Relaxed crystal structures

SnGe2Si7 (I-4m2), relaxed in r2SCAN:
{"group": "I-4m2", "cell": {"a": 3.948, "c": 28.086}, "sites": [["Sn", "2a", 0, 0, 0], ["Ge", "4f", 0, 0.5, 0.0589], ["Si", "4e", 0, 0, 0.6075], ["Si", "4f", 0, 0.5, 0.6549], ["Si", "4e", 0, 0, 0.2024], ["Si", "2c", 0, 0.5, 0.25]]}

Sn5Ge (P42/n), relaxed in r2SCAN:
{"group": "P4_2/n", "origin": 1, "cell": {"a": 6.094, "c": 11.005}, "sites": [["Ge", "2a", 0, 0, 0], ["Sn", "2b", 0, 0, 0.5], ["Sn", "8g", 0.3253, 0.8426, 0.1391]]}

HgSn6As2 (Fd-3m), relaxed in r2SCAN:
{"group": "Fd-3m", "origin": 2, "cell": {"a": 16.979}, "sites": [["Hg", "16c", 0, 0, 0], ["As", "32e", 0.2072, 0.2072, 0.2072], ["Sn", "96g", 0.1842, 0.1842, 0.3608]]}

Cd2SnSiAs4 (I-4), relaxed in r2SCANh:
{"group": "I-4", "cell": {"a": 6.014, "c": 11.449}, "sites": [["Cd", "2a", 0, 0, 0], ["Cd", "2c", 0, 0.5, 0.25], ["Sn", "2b", 0, 0, 0.5], ["Si", "2d", 0, 0.5, 0.75], ["As", "8g", 0.2731, 0.2305, 0.1332]]}

Mg3HgSn4As8 (P-4), relaxed in r2SCANh:
{"group": "P-4", "cell": {"a": 6.103, "c": 11.871}, "sites": [["Hg", "1a", 0, 0, 0], ["Mg", "1d", 0.5, 0.5, 0.5], ["Mg", "2g", 0, 0.5, 0.2523], ["Sn", "1b", 0, 0, 0.5], ["Sn", "1c", 0.5, 0.5, 0], ["Sn", "2g", 0, 0.5, 0.7498], ["As", "4h", 0.2523, 0.2537, 0.127], ["As", "4h", 0.7523, 0.7495, 0.6246]]}

Mg5Cd7Sn12As24 (C2), relaxed in r2SCANh:
{"group": "C2", "cell": {"a": 19.319, "b": 11.929, "c": 12.219, "beta": 108.44}, "sites": [["Cd", "2a", 0, 0, 0], ["Mg", "2b", 0, -0.0003, 0.5], ["Mg", "4c", 0.3334, -0.0004, 0.1667], ["Mg", "4c", 0.3336, -0.0002, 0.6666], ["Cd", "4c", 0.0007, 0.251, 0.2516], ["Cd", "4c", 0.3333, 0.2498, 0.4164], ["Cd", "4c", 0.3326, 0.2489, 0.9174], ["Sn", "2a", 0, 0.4998, 0], ["Sn", "2b", 0, 0.4999, 0.5], ["Sn", "4c", 0.3334, 0.4999, 0.1668], ["Sn", "4c", 0.3332, 0.4998, 0.6662], ["Sn", "4c", 0.0001, 0.7497, 0.2502], ["Sn", "4c", 0.3332, 0.7497, 0.4166], ["Sn", "4c", 0.3332, 0.7498, 0.9164], ["As", "4c", 0.0847, 0.1257, 0.9168], ["As", "4c", 0.0846, 0.1232, 0.4191], ["As", "4c", 0.418, 0.1233, 0.0857], ["As", "4c", 0.4179, 0.1234, 0.5852], ["As", "4c", 0.7511, 0.123, 0.2523], ["As", "4c", 0.7511, 0.1231, 0.7521], ["As", "4c", 0.0837, 0.8743, 0.169], ["As", "4c", 0.0822, 0.8764, 0.6681], ["As", "4c", 0.4156, 0.8765, 0.3349], ["As", "4c", 0.4156, 0.8764, 0.8348], ["As", "4c", 0.7489, 0.8762, 0.5008], ["As", "4c", 0.749, 0.8766, 0.0016]]}

CaCdSn2As4 (I-4), relaxed in r2SCANh:
{"group": "I-4", "cell": {"a": 6.38, "c": 11.749}, "sites": [["Ca", "2a", 0, 0, 0], ["Cd", "2c", 0, 0.5, 0.25], ["Sn", "2b", 0, 0, 0.5], ["Sn", "2d", 0, 0.5, 0.75], ["As", "8g", 0.272, 0.2609, 0.1298]]}

MgSnAs2 (P-4m2), relaxed in r2SCANh:
{"group": "P-4m2", "cell": {"a": 4.224, "c": 6.123}, "sites": [["Mg", "1a", 0, 0, 0], ["Sn", "1c", 0.5, 0.5, 0.5], ["As", "2g", 0, 0.5, 0.2455]]}

Mg5CdSn6As12 (I-4), relaxed in r2SCAN:
{"group": "I-4", "cell": {"a": 6.086, "c": 35.877}, "sites": [["Cd", "2a", 0, 0, 0], ["Mg", "4f", 0, 0.5, 0.0825], ["Mg", "4e", 0, 0, 0.1687], ["Mg", "2c", 0, 0.5, 0.25], ["Sn", "2b", 0, 0, 0.5], ["Sn", "4f", 0, 0.5, 0.9151], ["Sn", "4e", 0, 0, 0.6657], ["Sn", "2d", 0, 0.5, 0.75], ["As", "8g", 0.252, 0.2476, 0.0422], ["As", "8g", 0.2384, 0.7508, 0.1254], ["As", "8g", 0.2508, 0.2564, 0.2087]]}
